Relaxed surfaces of Sb8Al3GaTe10Zn12 (P21)

Miller indices refer to the conventional cell with roughly a = 51.8 Å, b = 6.1 Å, c = 6.1 Å, beta = 93.4°. A slab's termination, or an adsorbate's site, needn't be the most stable one. Unless it was free, the lattice is the bulk crystal's, which may come from another functional.

A (100) slab (6 Al, 2 Ga, 16 Sb, 20 Te and 24 Zn atoms), relaxed in r2SCAN+rVV10 with the first 58 atoms held:
68
Lattice="6.1441 0 0 0 6.1444 0 0 0 65.9702" pbc="T T F"
Te 4.614 1.54 11.69
Sb 1.539 4.604 11.681
Al 3.048 3.103 13.243
Al 0.035 6.116 13.237
Sb 1.544 1.531 14.775
Sb 4.609 4.62 14.775
Al 0.011 3.082 16.306
Ga 3.063 6.134 16.31
Sb 4.598 1.537 17.82
Sb 1.546 4.609 17.855
Al 6.133 0.01 19.369
Ga 3.081 3.062 19.365
Sb 1.535 1.548 20.9
Sb 4.6 4.603 20.9
Al 3.096 0.031 22.432
Al 6.109 3.044 22.438
Sb 4.605 1.532 23.994
Te 1.53 4.612 23.985
Zn 6.089 0.049 25.499
Zn 3.117 3.021 25.49
Te 1.532 1.537 27.008
Te 4.602 4.606 27.008
Zn 3.07 0.002 28.535
Zn 6.135 3.067 28.536
Sb 4.603 1.534 29.934
Sb 1.53 4.608 29.923
Sb 3.066 3.075 31.746
Sb 6.143 6.142 31.747
Zn 1.533 1.537 33.141
Zn 4.604 4.609 33.14
Te 3.068 0 34.665
Te 6.139 3.071 34.666
Zn 4.604 1.535 36.173
Zn 1.531 4.608 36.171
Te 6.14 0 37.674
Te 3.068 3.072 37.674
Zn 1.532 1.536 39.177
Zn 4.604 4.608 39.177
Te 3.068 0 40.679
Te 6.14 3.072 40.679
Zn 4.604 1.536 42.181
Zn 1.532 4.608 42.181
Te 6.14 0 43.683
Te 3.068 3.072 43.683
Zn 1.532 1.536 45.185
Zn 4.604 4.608 45.185
Te 3.069 0 46.687
Te 6.14 3.072 46.687
Zn 4.605 1.536 48.19
Zn 1.533 4.608 48.19
Te 6.141 0 49.692
Te 3.068 3.072 49.692
Zn 1.533 1.536 51.195
Zn 4.605 4.608 51.193
Te 6.14 3.073 52.701
Te 3.07 6.143 52.701
Zn 4.604 1.536 54.226
Zn 1.532 4.609 54.226
Zn 3.049 3.098 8.492
Te 1.345 1.355 8.581
Te 4.79 4.806 8.58
Zn 0.055 3.121 10.153
Zn 3.028 6.093 10.161
Sb 6.143 0.002 55.645
Sb 3.067 3.071 55.644
Sb 1.299 1.77 57.505
Sb 4.847 4.366 57.497
Zn 3.074 6.14 57.607

A (100) slab (6 Al, 2 Ga, 16 Sb, 20 Te and 24 Zn atoms), relaxed in r2SCAN+rVV10 with the first 56 atoms held:
68
Lattice="6.1441 0 0 0 6.1444 0 0 0 64.1598" pbc="T T F"
Zn 0.055 3.121 11.576
Zn 3.027 6.094 11.584
Te 4.614 1.54 13.09
Sb 1.539 4.604 13.08
Al 3.048 3.103 14.642
Al 0.035 6.116 14.636
Sb 1.544 1.531 16.174
Sb 4.609 4.62 16.174
Al 0.011 3.082 17.705
Ga 3.063 6.134 17.709
Sb 4.598 1.537 19.219
Sb 1.546 4.609 19.254
Al 6.133 0.01 20.768
Ga 3.081 3.062 20.764
Sb 1.535 1.548 22.299
Sb 4.6 4.603 22.299
Al 3.096 0.031 23.831
Al 6.109 3.044 23.837
Sb 4.605 1.532 25.393
Te 1.53 4.612 25.384
Zn 6.089 0.049 26.898
Zn 3.117 3.021 26.889
Te 1.532 1.537 28.407
Te 4.602 4.606 28.407
Zn 3.07 0.002 29.934
Zn 6.135 3.067 29.935
Sb 4.603 1.534 31.333
Sb 1.53 4.608 31.323
Sb 3.066 3.075 33.145
Sb 6.143 6.142 33.146
Zn 1.533 1.537 34.54
Zn 4.604 4.609 34.539
Te 3.068 0 36.065
Te 6.139 3.071 36.065
Zn 4.604 1.535 37.573
Zn 1.531 4.608 37.57
Te 6.14 0 39.073
Te 3.068 3.072 39.073
Zn 1.532 1.536 40.576
Zn 4.604 4.608 40.576
Te 3.068 0 42.078
Te 6.14 3.072 42.078
Zn 4.604 1.536 43.58
Zn 1.532 4.608 43.58
Te 6.14 0 45.083
Te 3.068 3.072 45.082
Zn 1.532 1.536 46.585
Zn 4.604 4.608 46.584
Te 3.069 0 48.087
Te 6.14 3.072 48.087
Zn 4.605 1.536 49.589
Zn 1.533 4.608 49.589
Te 6.141 0 51.091
Te 3.068 3.072 51.091
Zn 1.533 1.536 52.594
Zn 4.605 4.608 52.592
Sb 5.127 2.065 6.888
Sb 0.866 3.951 7.499
Zn 6.071 0.118 8.408
Zn 3.176 3.005 8.411
Te 1.579 1.483 10.068
Te 4.561 4.648 10.067
Te 6.106 3.128 54.107
Te 3.125 6.109 54.107
Zn 4.501 1.615 55.755
Zn 1.612 4.504 55.756
Sb 0.664 0.667 56.69
Sb 2.549 2.551 57.285
